Relaxed structures: P63/mmc Os(10-11) on Fm-3m Cu(100)

4 cells of Os(10-11) on 8 of Cu(100), with [11-2-3] along [011]; the film is strained by −0.3% and −4.8% in the plane and +1.7% along its normal. The learned potential PET-MAD placed the film on the substrate, for up to three pairs of terminations. DFT then relaxed up to 6 Å on each side of the interface, with the rest of the substrate held and the rest of the film rigid, and the same atoms of each slab alone.

The interface (Cu56Os48), relaxed in r2SCAN+rVV10:
104
Lattice="-5.0479 0 0 -2.5239 -10.0957 0 0 0 38.4" pbc="T T F"
Cu -5.048 -7.573 7.538
Cu -2.524 -7.573 7.538
Cu -5.048 -5.049 7.538
Cu -2.524 -5.049 7.538
Cu -5.048 -2.525 7.538
Cu -2.524 -2.525 7.538
Cu -2.524 -0.001 7.538
Cu 0 -0.001 7.538
Cu -6.311 -8.835 9.256
Cu -3.787 -8.835 9.256
Cu -6.311 -6.311 9.256
Cu -3.787 -6.311 9.256
Cu -3.787 -3.787 9.256
Cu -1.263 -3.787 9.256
Cu -3.787 -1.263 9.256
Cu -1.263 -1.263 9.256
Cu -5.047 -7.571 11.034
Cu -2.523 -7.571 11.034
Cu -5.047 -5.047 11.034
Cu -2.523 -5.047 11.034
Cu -5.047 -2.523 11.034
Cu -2.523 -2.523 11.034
Cu -2.523 0.001 11.034
Cu 0.001 0.001 11.034
Cu -6.31 -8.834 12.788
Cu -3.786 -8.834 12.788
Cu -6.31 -6.31 12.788
Cu -3.786 -6.31 12.788
Cu -3.786 -3.786 12.788
Cu -1.262 -3.786 12.788
Cu -3.786 -1.262 12.788
Cu -1.262 -1.262 12.788
Cu -2.537 -0.015 14.539
Cu -4.975 -7.559 14.557
Cu -2.439 -7.548 14.573
Cu -5.033 -5.059 14.562
Cu -2.47 -5.03 14.593
Cu -5.156 -2.554 14.55
Cu -2.589 -2.522 14.597
Cu -0.044 0 14.566
Cu -6.177 -8.871 16.261
Cu -3.683 -8.761 16.34
Cu -3.635 -6.303 16.336
Cu -3.866 -3.849 16.317
Cu -4.059 -1.36 16.279
Cu -6.101 -6.291 16.431
Cu -1.301 -3.716 16.453
Cu -1.552 -1.156 16.471
Cu -2.477 -5.197 18.138
Cu -2.918 -2.656 18.129
Cu -2.051 -7.756 18.152
Cu -3.638 -0.172 18.22
Cu -4.517 -7.309 18.363
Cu -4.976 -4.749 18.363
Cu -5.443 -2.178 18.381
Cu -3.654 -9.776 18.492
Os -5.505 -8.848 20.207
Os -6.141 -6.332 20.17
Os -1.686 -3.799 20.164
Os -2.313 -1.281 20.194
Os -2.961 -8.171 20.499
Os -3.584 -5.649 20.459
Os -4.186 -3.12 20.462
Os -4.82 -0.6 20.503
Os -4.076 -9.822 22.232
Os -4.704 -7.293 22.227
Os -5.327 -4.774 22.208
Os -0.907 -2.255 22.221
Os -2.796 -4.101 22.538
Os -6.592 -9.143 22.562
Os -2.173 -6.618 22.552
Os -3.424 -1.578 22.558
Os -3.289 -8.268 24.346
Os -3.917 -5.744 24.341
Os -4.543 -3.224 24.341
Os -5.177 -0.699 24.346
Os -5.806 -7.59 24.676
Os -1.387 -5.066 24.67
Os -2.015 -2.545 24.675
Os -2.648 -0.02 24.678
Os -6.932 -9.248 26.436
Os -2.515 -6.724 26.436
Os -3.146 -4.2 26.436
Os -3.777 -1.676 26.436
Os -4.402 -8.568 26.777
Os -5.033 -6.044 26.777
Os -5.664 -3.52 26.777
Os -1.247 -0.996 26.777
Os -6.156 -7.696 28.586
Os -1.739 -5.172 28.586
Os -2.37 -2.648 28.586
Os -3.001 -0.124 28.586
Os -2.98 -9.534 28.879
Os -3.611 -7.01 28.879
Os -4.242 -4.486 28.879
Os -4.873 -1.962 28.879
Os -4.78 -8.68 30.627
Os -5.411 -6.156 30.627
Os -0.994 -3.632 30.627
Os -1.625 -1.108 30.627
Os -2.234 -7.982 30.902
Os -2.865 -5.458 30.902
Os -3.496 -2.935 30.902
Os -4.127 -0.411 30.902

The strained slab of P63/mmc Os(10-11) alone (Os48), relaxed in r2SCAN+rVV10:
48
Lattice="-5.0479 0 0 -2.5239 -10.0957 0 0 0 24" pbc="T T F"
Os -5.522 -8.871 6.663
Os -6.153 -6.347 6.663
Os -1.736 -3.823 6.663
Os -2.367 -1.299 6.663
Os -2.972 -8.168 6.941
Os -3.603 -5.644 6.941
Os -4.234 -3.12 6.941
Os -4.865 -0.596 6.941
Os -4.106 -9.836 8.672
Os -4.737 -7.312 8.672
Os -5.367 -4.788 8.672
Os -0.951 -2.264 8.672
Os -6.612 -9.151 8.971
Os -2.195 -6.627 8.971
Os -2.826 -4.103 8.971
Os -3.457 -1.579 8.971
Os -3.312 -8.275 10.791
Os -3.943 -5.751 10.791
Os -4.574 -3.227 10.791
Os -5.205 -0.703 10.791
Os -5.83 -7.596 11.124
Os -1.413 -5.072 11.124
Os -2.044 -2.548 11.124
Os -2.675 -0.024 11.124
Os -6.958 -9.253 12.88
Os -2.541 -6.729 12.88
Os -3.172 -4.205 12.88
Os -3.803 -1.681 12.88
Os -4.428 -8.573 13.22
Os -5.06 -6.049 13.22
Os -5.691 -3.525 13.22
Os -1.274 -1.001 13.22
Os -6.182 -7.701 15.03
Os -1.766 -5.177 15.03
Os -2.397 -2.653 15.03
Os -3.027 -0.129 15.03
Os -3.006 -9.539 15.323
Os -3.637 -7.015 15.323
Os -4.268 -4.491 15.323
Os -4.899 -1.967 15.323
Os -4.806 -8.685 17.07
Os -5.437 -6.161 17.07
Os -1.02 -3.637 17.07
Os -1.651 -1.113 17.07
Os -2.261 -7.988 17.346
Os -2.892 -5.464 17.346
Os -3.523 -2.94 17.346
Os -4.154 -0.416 17.346
